Relaxed structures from a DFT study of Si on O's site in Ta2O5 (C2/c)

They can include metastable forms and reference structures, such as a clean host or a free molecule. Learned potentials proposed many of the starting structures, and made any amorphous part.

A periodic cell (O49SiTa20), relaxed in HSE06:
70
Lattice="6.4114 -7.3006 0.0282 -7.7548 -2.4335 5.341 -5.068 -7.3006 -5.3974" pbc="T T T"
Ta -0.581 -13.478 -4.069
Si -5.405 -8.222 -4.059
Ta -3.563 -11.048 -3.958
Ta -3.789 -6.148 -3.998
O -1.926 -14.916 -3.305
O -1.861 -10.048 -3.338
O -4.564 -9.228 -2.968
O 2.062 -11.939 -2.758
O -7.178 -9.928 -2.662
O -0.766 -7.557 -2.578
O -0.794 -12.481 -2.526
O -3.312 -6.974 -2.055
O -3.344 -11.782 -2.033
O 3.138 -9.387 -2.006
Ta -7.833 -8.487 -1.496
Ta -1.433 -6.052 -1.521
Ta -1.433 -10.964 -1.447
O 0.353 -5.413 -1.36
Ta -4.336 -13.4 -1.27
O -6.078 -12.678 -1.344
Ta 2.108 -10.949 -1.253
O 0.318 -10.254 -1.336
O -6.043 -7.785 -1.262
Ta 2.137 -6.103 -1.226
Ta -4.274 -8.446 -1.119
O -2.479 -14.267 -0.676
O -8.861 -11.86 -0.71
O -2.472 -9.387 -0.7
O -2.397 -4.449 -0.69
O 4.003 -6.978 -0.617
O -5 -14.928 -0.188
O -4.95 -10.033 -0.181
O 1.47 -7.572 -0.125
O -4.919 -5.087 -0.083
O -7.795 -9.489 0.047
O 1.443 -2.628 -0.048
O -7.799 -14.382 0.097
O -1.497 -11.893 0.13
O -1.487 -7.006 0.076
O -1.167 -1.947 0.241
O -10.216 -10.05 0.583
O -3.856 -2.724 0.64
O -3.981 -12.525 0.679
O -3.976 -7.613 0.66
O 2.428 -5.174 0.651
Ta -8.554 -10.935 1.179
Ta -2.036 -8.489 1.219
Ta -8.572 -6.129 1.201
Ta -2.148 -3.732 1.241
O -6.754 -11.672 1.298
O -0.312 -9.203 1.333
O -6.768 -6.76 1.315
O -0.331 -4.297 1.342
Ta -5.019 -10.99 1.39
Ta 1.505 -8.502 1.467
Ta -5.027 -6.047 1.486
O -3.114 -10.051 1.981
O -9.556 -7.622 1.983
O -3.093 -5.187 2.006
O -5.601 -9.485 2.538
O 0.7 -7.024 2.562
O -5.608 -4.603 2.601
O -2.12 -7.543 2.775
O -8.549 -5.167 2.793
O -4.614 -6.979 3.342
O -4.631 -2.104 3.365
Ta -2.802 -10.907 3.76
O -1.043 -10.234 3.887
Ta -2.79 -6.104 3.985
Ta -5.664 -3.578 4.178

A periodic cell (O49SiTa20, charge -1, net moment 1 μB), relaxed in HSE06:
70
Lattice="6.4114 -7.3006 0.0282 -7.7548 -2.4335 5.341 -5.068 -7.3006 -5.3974" pbc="T T T"
Ta -0.571 -13.583 -4.22
Si -5.516 -8.15 -4.094
Ta -3.562 -11.012 -3.984
Ta -3.74 -6.097 -3.959
O -1.854 -10.032 -3.351
O -1.934 -14.896 -3.329
O -4.561 -9.177 -3.034
O 2.091 -11.896 -2.762
O -0.748 -12.473 -2.573
O -7.202 -9.935 -2.633
O -0.773 -7.525 -2.585
O -3.338 -11.769 -2.044
O -3.298 -6.957 -2.019
O 3.15 -9.334 -1.946
Ta -1.377 -11.07 -1.529
Ta -7.821 -8.433 -1.497
Ta -1.485 -6.049 -1.484
O -6.072 -12.669 -1.351
Ta -4.311 -13.391 -1.256
O 0.338 -10.226 -1.338
Ta 2.056 -6.026 -1.269
O 0.282 -5.34 -1.337
Ta 2.121 -10.889 -1.239
Ta -4.247 -8.513 -1.169
O -6.031 -7.829 -1.205
O -2.468 -14.241 -0.684
O -8.839 -11.859 -0.711
O -2.477 -9.392 -0.703
O 3.841 -6.91 -0.71
O -2.427 -4.46 -0.665
O -4.987 -14.885 -0.169
O -4.931 -10.048 -0.157
O 1.422 -7.527 -0.13
O -4.929 -5.078 -0.115
O 1.452 -2.635 -0.09
O -7.851 -9.465 0.041
O -7.762 -14.41 0.054
O -1.492 -11.893 0.118
O -1.486 -7.016 0.091
O -1.191 -2.144 0.271
O -10.295 -10.064 0.596
O -3.974 -7.628 0.632
O 2.409 -5.154 0.634
O -3.98 -12.503 0.702
O -3.878 -2.715 0.652
Ta -8.543 -10.904 1.182
Ta -2.061 -8.543 1.202
O -6.745 -11.621 1.328
O -0.317 -9.208 1.323
O -6.766 -6.731 1.341
Ta -8.567 -6.029 1.289
Ta -2.109 -3.727 1.265
Ta 1.481 -8.48 1.44
Ta -5.001 -6.072 1.423
O -0.315 -4.332 1.403
Ta -4.977 -10.957 1.457
O -3.121 -10.03 2.041
O -9.546 -7.586 1.999
O -3.093 -5.214 1.995
O -5.664 -9.428 2.509
O -5.568 -4.604 2.541
O 0.703 -7.027 2.579
O -2.124 -7.559 2.758
O -8.549 -5.07 2.836
O -4.63 -6.959 3.334
O -4.615 -2.083 3.343
O -0.919 -10.221 3.86
Ta -2.763 -6.112 3.946
Ta -2.737 -10.767 3.99
Ta -5.584 -3.598 4.098

A periodic cell (O49SiTa20, charge -2), relaxed in HSE06:
70
Lattice="6.4114 -7.3006 0.0282 -7.7548 -2.4335 5.341 -5.068 -7.3006 -5.3974" pbc="T T T"
Ta -0.528 -13.496 -4.059
Ta -3.608 -11.077 -3.926
Si -5.359 -8.147 -3.934
Ta -3.847 -6.263 -3.838
O -1.851 -10.035 -3.364
O -1.923 -14.905 -3.304
O -4.587 -9.448 -2.982
O 2.046 -11.923 -2.736
O -7.179 -9.927 -2.649
O -0.734 -7.503 -2.582
O -0.757 -12.455 -2.517
O -3.314 -11.794 -2.052
O 3.152 -9.361 -1.996
O -3.169 -6.856 -1.967
Ta -1.476 -10.966 -1.481
Ta -7.858 -8.483 -1.489
Ta -1.357 -5.965 -1.495
O -6.083 -12.648 -1.352
O 0.3 -10.214 -1.365
O 0.431 -5.343 -1.356
Ta 2.084 -10.877 -1.271
Ta -4.307 -8.311 -1.33
Ta -4.398 -13.512 -1.156
O -6.124 -7.769 -1.164
Ta 2.19 -6.082 -1.207
O -2.478 -9.33 -0.762
O -2.467 -14.251 -0.659
O -8.837 -11.864 -0.704
O -2.39 -4.413 -0.704
O 4.009 -6.969 -0.634
O -4.937 -9.942 -0.212
O -5.019 -14.931 -0.141
O 1.476 -7.557 -0.122
O -4.923 -5.04 -0.094
O 1.457 -2.66 -0.055
O -7.771 -14.4 0.073
O -1.493 -11.843 0.131
O -7.836 -9.49 0.055
O -1.423 -6.962 0.076
O -1.184 -1.957 0.26
O -10.241 -10.073 0.611
O -3.96 -7.561 0.609
O 2.441 -5.177 0.647
O -3.876 -2.705 0.644
O -3.969 -12.483 0.666
Ta -2.077 -8.468 1.142
Ta -8.532 -10.929 1.206
Ta -8.55 -6.092 1.199
Ta -2.144 -3.687 1.224
O -6.718 -11.607 1.294
Ta -4.966 -10.881 1.329
O -0.337 -9.17 1.3
O -6.748 -6.714 1.314
O -0.357 -4.363 1.28
Ta -4.981 -6.043 1.444
Ta 1.477 -8.471 1.486
O -3.099 -10.037 1.979
O -9.481 -7.571 2.002
O -3.088 -5.16 1.988
O -5.578 -9.446 2.537
O 0.702 -7.03 2.588
O -5.576 -4.606 2.608
O -2.13 -7.522 2.721
O -8.532 -5.138 2.797
O -4.59 -6.964 3.327
O -4.645 -2.104 3.366
Ta -2.782 -10.914 3.815
O -1.016 -10.247 3.878
Ta -2.772 -6.103 3.969
Ta -5.656 -3.617 4.195

A periodic cell (O49SiTa20, charge +1, net moment 1 μB), relaxed in HSE06:
70
Lattice="6.4114 -7.3006 0.0282 -7.7548 -2.4335 5.341 -5.068 -7.3006 -5.3974" pbc="T T T"
Si -4.9 -8.621 -4.393
Ta -0.46 -13.459 -4.104
Ta -3.946 -6.219 -3.928
Ta -3.586 -11.147 -3.827
O -1.701 -14.944 -3.355
O -1.874 -10.054 -3.342
O -4.518 -9.376 -2.915
O 2.015 -11.933 -2.754
O -0.774 -12.406 -2.609
O -7.206 -9.995 -2.579
O -0.794 -7.558 -2.551
O -3.336 -11.797 -2.019
O 3.15 -9.372 -2.001
O -3.331 -6.982 -2.045
Ta -1.408 -10.969 -1.451
Ta -1.45 -6.003 -1.523
O -6.09 -12.656 -1.368
Ta -7.815 -8.486 -1.444
O 0.341 -5.398 -1.393
O 0.33 -10.223 -1.309
O -6.051 -7.793 -1.308
Ta 2.134 -6.062 -1.268
Ta -4.377 -13.5 -1.165
Ta 2.11 -10.935 -1.246
Ta -4.276 -8.475 -1.146
O -2.474 -14.281 -0.659
O -8.965 -11.883 -0.715
O -2.464 -9.381 -0.692
O -2.421 -4.442 -0.682
O 4.014 -6.933 -0.637
O -5.057 -14.939 -0.169
O -4.959 -10.025 -0.165
O 1.5 -7.542 -0.148
O -4.932 -5.078 -0.096
O -7.834 -14.355 0.091
O -1.485 -11.903 0.116
O -7.826 -9.503 0.077
O -1.49 -6.985 0.08
O 1.236 -2.396 0.161
O -1.248 -1.931 0.307
O -10.283 -10.039 0.605
O -3.985 -7.624 0.642
O 2.357 -5.107 0.562
O -3.987 -12.526 0.674
O -3.862 -2.709 0.654
Ta -8.615 -10.924 1.225
Ta -1.996 -8.473 1.185
Ta -8.57 -6.11 1.231
O -6.793 -11.666 1.288
O -6.769 -6.774 1.299
O -0.348 -4.31 1.322
Ta -2.167 -3.696 1.276
Ta -5.064 -10.996 1.395
O -0.256 -9.151 1.351
Ta 1.552 -8.431 1.444
Ta -5.018 -6.089 1.433
O -3.069 -10.035 2.002
O -9.56 -7.589 2.007
O -3.127 -5.183 2.01
O -5.596 -9.484 2.512
O 0.84 -6.989 2.563
O -5.653 -4.63 2.587
O -2.11 -7.531 2.766
O -8.532 -5.132 2.806
O -4.613 -6.968 3.307
O -4.618 -2.079 3.343
Ta -2.813 -10.855 3.754
Ta -2.772 -6.097 3.937
O -1.015 -10.27 4.025
Ta -5.56 -3.574 4.081

A periodic cell (O49SiTa20, net moment 2 μB), relaxed in HSE06:
70
Lattice="6.4114 -7.3006 0.0282 -7.7548 -2.4335 5.341 -5.068 -7.3006 -5.3974" pbc="T T T"
Ta -0.639 -13.458 -4.106
Si -5.3 -8.151 -4.111
Ta -3.757 -6.176 -3.954
Ta -3.583 -11.058 -3.936
O -1.851 -14.933 -3.327
O -1.86 -10.047 -3.334
O -4.56 -9.25 -2.993
O 2.046 -11.961 -2.757
O -7.185 -9.948 -2.635
O -0.752 -7.557 -2.562
O -0.782 -12.455 -2.528
O -3.347 -11.78 -2.035
O 3.129 -9.389 -2.007
O -3.262 -6.98 -2.002
Ta -1.442 -10.99 -1.451
Ta -1.435 -6.04 -1.497
O -6.092 -12.659 -1.367
Ta -7.861 -8.514 -1.448
O 0.352 -5.399 -1.359
Ta 2.093 -10.942 -1.258
O 0.316 -10.246 -1.327
O -6.074 -7.805 -1.285
Ta 2.135 -6.094 -1.251
Ta -4.365 -13.445 -1.231
Ta -4.289 -8.447 -1.154
O -2.472 -14.276 -0.667
O -8.854 -11.866 -0.706
O -2.486 -9.383 -0.702
O 3.962 -6.973 -0.668
O -2.401 -4.44 -0.691
O -5.021 -14.908 -0.195
O -4.951 -10.025 -0.186
O 1.467 -7.562 -0.125
O -4.924 -5.078 -0.084
O 1.454 -2.629 -0.04
O -7.803 -14.39 0.093
O -1.506 -11.899 0.142
O -7.775 -9.501 0.083
O -1.473 -6.999 0.094
O -1.162 -1.902 0.272
O -10.189 -10.041 0.592
O -3.99 -7.611 0.644
O -3.856 -2.715 0.635
O -3.983 -12.524 0.677
O 2.43 -5.185 0.657
Ta -8.546 -10.954 1.218
Ta -2.046 -8.497 1.201
Ta -8.574 -6.128 1.209
O -6.746 -11.686 1.303
O -0.308 -9.193 1.328
O -6.768 -6.755 1.319
O -0.339 -4.302 1.322
Ta -2.153 -3.708 1.253
Ta -5.014 -10.983 1.383
Ta 1.498 -8.488 1.461
Ta -5.023 -6.051 1.476
O -3.12 -10.057 1.982
O -9.561 -7.645 1.97
O -3.095 -5.18 2.005
O -5.619 -9.478 2.518
O 0.75 -7.021 2.556
O -5.598 -4.601 2.606
O -2.132 -7.542 2.759
O -8.571 -5.184 2.809
O -4.616 -6.971 3.337
O -4.624 -2.101 3.369
Ta -2.806 -10.907 3.771
O -1.041 -10.254 3.853
Ta -2.782 -6.093 3.967
Ta -5.662 -3.592 4.185

A periodic cell (O49SiTa20, charge +6), relaxed in DD-RSH-CAM:
70
Lattice="6.4114 -7.3006 0.0282 -7.7548 -2.4335 5.341 -5.068 -7.3006 -5.3974" pbc="T T T"
Ta -0.786 -13.168 -4.144
Ta -3.555 -5.986 -4.109
Ta -3.618 -10.897 -3.953
O -5.382 -6.954 -3.966
O -1.315 -14.965 -3.412
Si -6.039 -8.461 -3.425
O -1.833 -9.988 -3.312
O -4.494 -9.229 -2.959
O 2.172 -12.144 -2.656
O -6.974 -9.816 -2.749
O -0.798 -12.367 -2.509
O -0.995 -7.472 -2.533
O -3.319 -11.695 -2.029
O 3.163 -9.436 -1.947
O -6.037 -7.948 -1.636
O -6.009 -12.687 -1.45
Ta -1.389 -10.906 -1.417
Ta -1.189 -5.914 -1.421
Ta -4.229 -13.271 -1.321
O 0.382 -10.28 -1.29
Ta -7.964 -8.483 -1.346
Ta 2.293 -6.119 -1.262
O 0.514 -5.331 -1.271
Ta 2.118 -11.025 -1.175
Ta -4.407 -8.872 -0.944
O -2.535 -9.379 -0.716
O 4.047 -6.892 -0.669
O -2.325 -4.419 -0.674
O -2.434 -14.236 -0.617
O -8.807 -11.809 -0.649
O -4.981 -14.827 -0.245
O -5.11 -10.266 -0.129
O 1.583 -7.527 -0.092
O -4.837 -5.147 -0.054
O 1.515 -2.645 -0.113
O -1.577 -6.981 0.033
O -7.653 -14.306 0.126
O -1.501 -11.84 0.163
O -7.799 -9.454 0.15
O -1.235 -1.872 0.393
O -10.338 -9.994 0.627
O -4.073 -7.717 0.572
O -3.856 -2.761 0.65
O -3.964 -12.539 0.684
O 2.544 -5.129 0.724
Ta -2.075 -8.467 1.238
Ta -8.536 -5.989 1.249
Ta -2.137 -3.765 1.212
Ta -8.538 -10.937 1.279
O -0.29 -9.113 1.299
O -6.767 -6.739 1.306
O -0.3 -4.28 1.306
Ta 1.478 -8.534 1.409
O -6.778 -11.638 1.495
Ta -5.031 -6.109 1.505
Ta -4.988 -11.109 1.646
O -9.577 -7.634 2.013
O -3.079 -10.043 2.061
O -3.074 -5.142 2.075
O -5.583 -9.459 2.513
O -5.59 -4.587 2.55
O 1.09 -7.027 2.584
O -2.106 -7.491 2.748
O -8.53 -5.123 2.873
O -4.538 -6.944 3.336
O -4.468 -2.098 3.323
Ta -2.648 -10.864 3.93
Ta -2.71 -6.029 3.947
O -0.917 -10.213 4.015
Ta -5.562 -3.66 4.12

A periodic cell (O49SiTa20, charge +5, net moment 1 μB), relaxed in DD-RSH-CAM:
70
Lattice="6.4114 -7.3006 0.0282 -7.7548 -2.4335 5.341 -5.068 -7.3006 -5.3974" pbc="T T T"
Ta -1.026 -13.354 -4.014
Ta -3.692 -10.854 -3.926
Ta -3.368 -6 -3.805
O -1.761 -14.951 -3.292
O -1.797 -10.055 -3.316
O 2.074 -11.96 -2.776
O -4.286 -9.443 -2.78
O -0.728 -12.398 -2.529
O -7.238 -10.05 -2.537
O -0.817 -7.546 -2.478
O -3.306 -11.857 -2.059
O 3.136 -9.454 -1.978
O -3.309 -6.95 -2.038
Ta -1.405 -10.856 -1.476
Ta -7.871 -8.581 -1.432
O -6.104 -7.837 -1.37
Ta -4.258 -13.307 -1.308
O -6.092 -12.755 -1.348
O 0.345 -10.246 -1.293
Ta -1.43 -6.106 -1.296
Ta 2.074 -6.037 -1.262
O 0.34 -5.401 -1.314
Ta 2.074 -11.031 -1.172
Ta -4.36 -8.49 -1.202
O -2.468 -4.562 -0.653
O -2.594 -14.338 -0.615
O -8.896 -11.814 -0.641
O -2.434 -9.387 -0.618
O 4.41 -6.924 -0.643
O -5.388 -15.226 -0.184
O -7.724 -14.518 -0.056
O -4.948 -10.007 -0.132
O -4.953 -5.158 -0.089
O 1.39 -2.604 -0.097
O 1.723 -7.502 -0.046
O -1.492 -11.907 0.071
O -7.885 -9.466 0.154
O -1.459 -2.202 0.155
O -1.456 -7.026 0.25
O -4.02 -12.592 0.663
O -10.366 -10.051 0.67
O -3.935 -7.649 0.703
O 2.519 -5.102 0.651
O -3.956 -2.797 0.682
Ta -8.462 -6.036 1.107
Ta -2.141 -8.617 1.233
O -6.774 -11.622 1.345
Ta -8.532 -10.911 1.301
O -0.335 -9.188 1.314
O -6.74 -6.788 1.301
Ta -2.12 -3.645 1.263
Ta -5.002 -10.985 1.402
O -0.341 -4.315 1.357
Ta 1.442 -8.55 1.464
Ta -4.986 -6.122 1.478
O -3.116 -10.129 2.001
O -9.519 -7.619 1.986
O -3.082 -5.284 2.055
O -5.573 -9.513 2.596
O 0.804 -7.087 2.616
O -5.601 -4.616 2.633
O -8.419 -5.159 2.764
O -2.003 -7.791 3.039
O -4.571 -6.979 3.353
O -4.639 -2.109 3.35
Ta -2.884 -11.19 3.865
Ta -2.85 -5.889 3.912
O -1.105 -10.044 4.115
Ta -5.68 -3.596 4.141
Si -1.79 -8.486 4.537

A periodic cell (O49SiTa20, charge +4), relaxed in DD-RSH-CAM:
70
Lattice="6.4114 -7.3006 0.0282 -7.7548 -2.4335 5.341 -5.068 -7.3006 -5.3974" pbc="T T T"
Ta -0.913 -13.39 -4.06
Ta -3.648 -10.91 -3.942
Ta -3.4 -6.014 -3.78
O -1.752 -14.959 -3.33
O -1.787 -10.055 -3.329
O 2.08 -11.942 -2.782
O -4.257 -9.487 -2.772
O -0.719 -12.412 -2.561
O -7.244 -10.047 -2.557
O -0.833 -7.539 -2.498
O -3.276 -11.863 -2.046
O 3.121 -9.45 -1.987
O -3.334 -6.965 -2.049
Ta -1.423 -10.88 -1.47
O -6.085 -12.733 -1.384
Ta -7.867 -8.558 -1.443
O -6.087 -7.868 -1.373
Ta -4.262 -13.338 -1.305
O 0.342 -10.27 -1.298
Ta -1.373 -6.096 -1.289
Ta 2.162 -6.098 -1.252
O 0.377 -5.429 -1.273
Ta 2.078 -11.019 -1.168
Ta -4.327 -8.529 -1.21
O -8.895 -11.803 -0.662
O 4.06 -6.957 -0.713
O -2.449 -4.565 -0.664
O -2.557 -14.322 -0.633
O -2.426 -9.397 -0.598
O -5.234 -15.049 -0.226
O -7.764 -14.431 -0.05
O -4.955 -10.028 -0.137
O 1.575 -7.546 -0.065
O -4.944 -5.164 -0.096
O 1.417 -2.62 -0.089
O -1.473 -11.914 0.078
O -7.891 -9.467 0.134
O -1.466 -2.182 0.144
O -1.462 -7.037 0.253
O -4.006 -12.578 0.662
O -10.385 -10.04 0.652
O -3.937 -7.658 0.718
O 2.547 -5.143 0.668
O -3.954 -2.802 0.671
Ta -8.484 -6.023 1.138
O -6.787 -11.629 1.332
Ta -8.541 -10.913 1.281
Ta -2.138 -8.586 1.304
O -6.756 -6.781 1.315
O -0.329 -4.311 1.346
Ta -2.107 -3.644 1.251
Ta -5.011 -10.995 1.402
O -0.35 -9.202 1.356
Ta 1.434 -8.552 1.455
Ta -4.997 -6.133 1.471
O -3.139 -10.109 1.993
O -9.529 -7.623 1.988
O -3.079 -5.283 2.024
O -5.611 -9.511 2.559
O 0.816 -7.07 2.593
O -5.608 -4.618 2.626
O -8.473 -5.113 2.759
O -1.988 -7.846 3.148
O -4.563 -6.978 3.333
O -4.647 -2.112 3.361
Ta -2.916 -11.104 3.889
Ta -2.844 -5.882 3.889
Ta -5.696 -3.596 4.136
O -1.123 -10.038 4.157
Si -1.666 -8.422 4.761

A periodic cell (O49SiTa20, charge +3, net moment 1 μB), relaxed in DD-RSH-CAM:
70
Lattice="6.4114 -7.3006 0.0282 -7.7548 -2.4335 5.341 -5.068 -7.3006 -5.3974" pbc="T T T"
Ta -0.707 -13.444 -4.096
Ta -3.592 -11.024 -3.997
Ta -3.471 -6.003 -3.934
Si -5.925 -8.58 -3.671
O -1.868 -10.042 -3.355
O -1.915 -14.908 -3.318
O -4.504 -9.241 -3.042
O -6.998 -9.682 -2.889
O 2.088 -11.967 -2.762
O -0.802 -12.459 -2.554
O -0.788 -7.551 -2.607
O -3.337 -11.776 -2.057
O 3.156 -9.415 -1.999
O -3.27 -6.971 -2.018
Ta -1.46 -10.949 -1.486
O -6.065 -7.892 -1.474
Ta -1.382 -6.125 -1.458
O -6.103 -12.693 -1.365
O 0.312 -10.272 -1.375
Ta -7.961 -8.466 -1.425
O 0.367 -5.428 -1.354
Ta -4.352 -13.339 -1.293
Ta 2.076 -10.919 -1.251
Ta 2.146 -6.095 -1.242
Ta -4.252 -8.446 -1.14
O -2.469 -14.255 -0.657
O -8.872 -11.861 -0.68
O -2.483 -9.385 -0.716
O -2.377 -4.482 -0.688
O 3.979 -6.995 -0.639
O -4.939 -10.001 -0.157
O -4.96 -14.849 -0.123
O 1.472 -7.562 -0.117
O -4.883 -5.083 -0.09
O 1.474 -2.694 -0.119
O -7.804 -14.412 0.092
O -1.486 -11.857 0.112
O -7.871 -9.505 0.06
O -1.463 -7.033 0.116
O -1.244 -2.029 0.238
O -10.381 -10.045 0.617
O -3.992 -7.613 0.619
O -3.882 -2.748 0.617
O -3.958 -12.494 0.66
O 2.474 -5.191 0.668
Ta -2.171 -3.809 1.141
Ta -8.529 -10.989 1.187
Ta -2.047 -8.528 1.246
Ta -8.532 -5.998 1.188
O -6.758 -11.638 1.319
O -6.769 -6.735 1.257
O -0.348 -4.296 1.337
Ta -4.994 -10.959 1.404
O -0.316 -9.195 1.366
Ta 1.49 -8.499 1.438
Ta -5.031 -6.069 1.452
O -3.098 -10.065 2.019
O -9.553 -7.618 1.966
O -3.108 -5.153 2.051
O -5.587 -9.486 2.541
O 0.741 -7.067 2.615
O -5.627 -4.601 2.555
O -2.146 -7.542 2.765
O -8.531 -5.138 2.799
O -4.62 -6.971 3.321
O -4.531 -2.157 3.344
Ta -2.781 -10.899 3.831
O -1.009 -10.263 4.021
Ta -2.801 -6.132 3.978
Ta -5.644 -3.655 4.128

A periodic cell (O49SiTa20, charge +2), relaxed in DD-RSH-CAM:
70
Lattice="6.4114 -7.3006 0.0282 -7.7548 -2.4335 5.341 -5.068 -7.3006 -5.3974" pbc="T T T"
Si -4.87 -8.627 -4.414
Ta -0.608 -13.41 -4.111
Ta -3.871 -6.198 -3.941
Ta -3.587 -11.141 -3.826
O -1.711 -14.903 -3.371
O -1.876 -10.051 -3.323
O -4.516 -9.356 -2.928
O 2.039 -11.952 -2.738
O -0.832 -12.405 -2.618
O -7.22 -9.974 -2.598
O -0.806 -7.551 -2.566
O -3.34 -6.998 -2.074
O -3.355 -11.807 -2.019
O 3.155 -9.379 -2.007
Ta -1.451 -6.014 -1.524
Ta -1.419 -10.932 -1.424
Ta -7.824 -8.505 -1.44
O 0.333 -5.419 -1.397
O -6.089 -12.751 -1.337
O 0.33 -10.27 -1.311
O -6.055 -7.806 -1.346
Ta 2.123 -6.074 -1.28
Ta -4.341 -13.488 -1.183
Ta 2.127 -10.951 -1.247
Ta -4.295 -8.474 -1.144
O -8.96 -11.895 -0.711
O -2.468 -9.384 -0.686
O -2.418 -4.443 -0.671
O -2.485 -14.296 -0.648
O 3.984 -6.946 -0.642
O -4.941 -10.019 -0.157
O -5.027 -14.963 -0.146
O 1.491 -7.523 -0.13
O -4.913 -5.066 -0.077
O -7.877 -14.376 0.078
O -1.51 -11.914 0.1
O -7.818 -9.512 0.061
O -1.512 -6.99 0.065
O 1.26 -2.392 0.179
O -1.224 -1.916 0.317
O -10.247 -10.042 0.585
O -3.993 -7.614 0.622
O 2.381 -5.112 0.576
O -3.853 -2.69 0.647
O -3.987 -12.527 0.667
Ta -8.609 -10.933 1.23
Ta -2.019 -8.46 1.186
Ta -8.577 -6.104 1.231
O -6.782 -11.641 1.286
O -0.273 -9.127 1.34
O -6.774 -6.741 1.293
O -0.346 -4.285 1.337
Ta -2.165 -3.686 1.272
Ta -5.055 -10.997 1.395
Ta 1.528 -8.451 1.427
Ta -5.027 -6.08 1.437
O -3.065 -10.023 2.02
O -9.577 -7.59 2.011
O -3.12 -5.167 2.03
O -5.594 -9.491 2.518
O 0.849 -7.016 2.586
O -5.64 -4.63 2.597
O -2.136 -7.524 2.754
O -8.547 -5.117 2.79
O -4.622 -6.975 3.301
O -4.612 -2.084 3.326
Ta -2.816 -10.857 3.759
Ta -2.792 -6.098 3.92
O -1.011 -10.298 4.078
Ta -5.548 -3.575 4.08

A periodic cell (O49SiTa20), relaxed in DD-RSH-CAM:
70
Lattice="6.4114 -7.3006 0.0282 -7.7548 -2.4335 5.341 -5.068 -7.3006 -5.3974" pbc="T T T"
Ta -0.59 -13.476 -4.076
Si -5.405 -8.222 -4.057
Ta -3.564 -11.043 -3.959
Ta -3.777 -6.142 -3.989
O -1.93 -14.916 -3.292
O -1.869 -10.042 -3.332
O -4.572 -9.218 -2.973
O 2.081 -11.945 -2.737
O -7.185 -9.918 -2.673
O -0.786 -7.551 -2.597
O -0.81 -12.474 -2.543
O -3.313 -6.983 -2.058
O -3.351 -11.785 -2.044
O 3.145 -9.392 -2.006
Ta -1.438 -10.97 -1.458
Ta -7.839 -8.492 -1.498
Ta -1.436 -6.057 -1.527
O 0.352 -5.446 -1.363
Ta -4.335 -13.406 -1.262
O -6.079 -12.71 -1.342
O 0.317 -10.286 -1.338
O -6.046 -7.817 -1.262
Ta 2.114 -10.953 -1.248
Ta 2.139 -6.107 -1.219
Ta -4.275 -8.453 -1.119
O -2.478 -14.275 -0.666
O -8.859 -11.873 -0.701
O -2.477 -9.395 -0.699
O -2.393 -4.452 -0.678
O 4.002 -6.985 -0.615
O -4.987 -14.921 -0.172
O -4.934 -10.022 -0.158
O 1.488 -7.562 -0.105
O -4.903 -5.077 -0.067
O -7.807 -9.499 0.032
O 1.448 -2.617 -0.034
O -7.814 -14.396 0.075
O -1.516 -11.9 0.109
O -1.499 -7.016 0.058
O -1.162 -1.933 0.247
O -10.212 -10.052 0.57
O -3.978 -7.605 0.645
O 2.421 -5.162 0.641
O -3.851 -2.715 0.636
O -3.982 -12.517 0.674
Ta -8.56 -10.932 1.17
Ta -2.04 -8.486 1.211
Ta -8.576 -6.121 1.195
Ta -2.152 -3.725 1.243
O -6.752 -11.637 1.3
O -0.313 -9.171 1.333
O -6.768 -6.723 1.313
O -0.333 -4.268 1.342
Ta -5.014 -10.985 1.4
Ta 1.51 -8.497 1.476
Ta -5.021 -6.045 1.487
O -3.11 -10.042 1.994
O -9.55 -7.612 1.992
O -3.091 -5.176 2.013
O -5.588 -9.495 2.556
O 0.713 -7.035 2.583
O -5.59 -4.612 2.613
O -2.134 -7.534 2.753
O -8.561 -5.153 2.776
O -4.614 -6.988 3.331
O -4.63 -2.116 3.357
Ta -2.799 -10.909 3.762
O -1.037 -10.264 3.893
Ta -2.794 -6.113 3.978
Ta -5.656 -3.589 4.179

A periodic cell (O49SiTa20, charge -1, net moment 1 μB), relaxed in DD-RSH-CAM:
70
Lattice="6.4114 -7.3006 0.0282 -7.7548 -2.4335 5.341 -5.068 -7.3006 -5.3974" pbc="T T T"
Ta -0.557 -13.596 -4.23
Si -5.533 -8.182 -4.087
Ta -3.564 -11.015 -3.988
Ta -3.733 -6.084 -3.948
O -1.925 -14.902 -3.323
O -1.863 -10.03 -3.343
O -4.574 -9.154 -3.042
O 2.106 -11.901 -2.741
O -0.754 -12.473 -2.588
O -7.208 -9.93 -2.645
O -0.801 -7.517 -2.605
O -3.339 -11.77 -2.056
O 3.148 -9.343 -1.953
O -3.3 -6.96 -2.027
Ta -1.376 -11.086 -1.551
Ta -7.832 -8.44 -1.495
Ta -1.487 -6.046 -1.49
O -6.069 -12.704 -1.346
O 0.337 -10.254 -1.345
Ta 2.065 -6.029 -1.261
O 0.286 -5.379 -1.347
Ta -4.306 -13.395 -1.249
Ta 2.124 -10.889 -1.233
Ta -4.244 -8.508 -1.156
O -6.04 -7.86 -1.21
O -2.469 -14.249 -0.684
O -8.838 -11.878 -0.699
O -2.491 -9.383 -0.698
O 3.845 -6.922 -0.703
O -2.42 -4.462 -0.656
O -4.968 -14.878 -0.152
O -4.919 -10.031 -0.137
O 1.442 -7.517 -0.107
O -4.914 -5.065 -0.095
O 1.451 -2.63 -0.078
O -7.767 -14.434 0.029
O -7.868 -9.477 0.031
O -1.511 -11.895 0.096
O -1.493 -7.019 0.073
O -1.185 -2.134 0.28
O -10.298 -10.072 0.587
O -3.979 -7.613 0.618
O 2.398 -5.142 0.62
O -3.873 -2.704 0.647
O -3.977 -12.492 0.698
Ta -8.552 -10.902 1.178
Ta -2.06 -8.539 1.189
O -6.744 -11.589 1.329
O -0.316 -9.175 1.325
O -6.768 -6.692 1.334
Ta -8.573 -6.013 1.285
Ta -2.118 -3.728 1.269
Ta 1.49 -8.475 1.448
Ta -5.003 -6.065 1.428
O -0.32 -4.307 1.404
Ta -4.977 -10.949 1.465
O -3.12 -10.019 2.044
O -9.544 -7.568 2.009
O -3.089 -5.205 2.007
O -5.65 -9.438 2.528
O 0.724 -7.033 2.598
O -5.549 -4.61 2.559
O -2.141 -7.547 2.732
O -8.551 -5.061 2.824
O -4.631 -6.97 3.325
O -4.617 -2.093 3.341
O -0.916 -10.245 3.87
Ta -2.762 -6.123 3.941
Ta -2.735 -10.766 3.979
Ta -5.58 -3.604 4.109
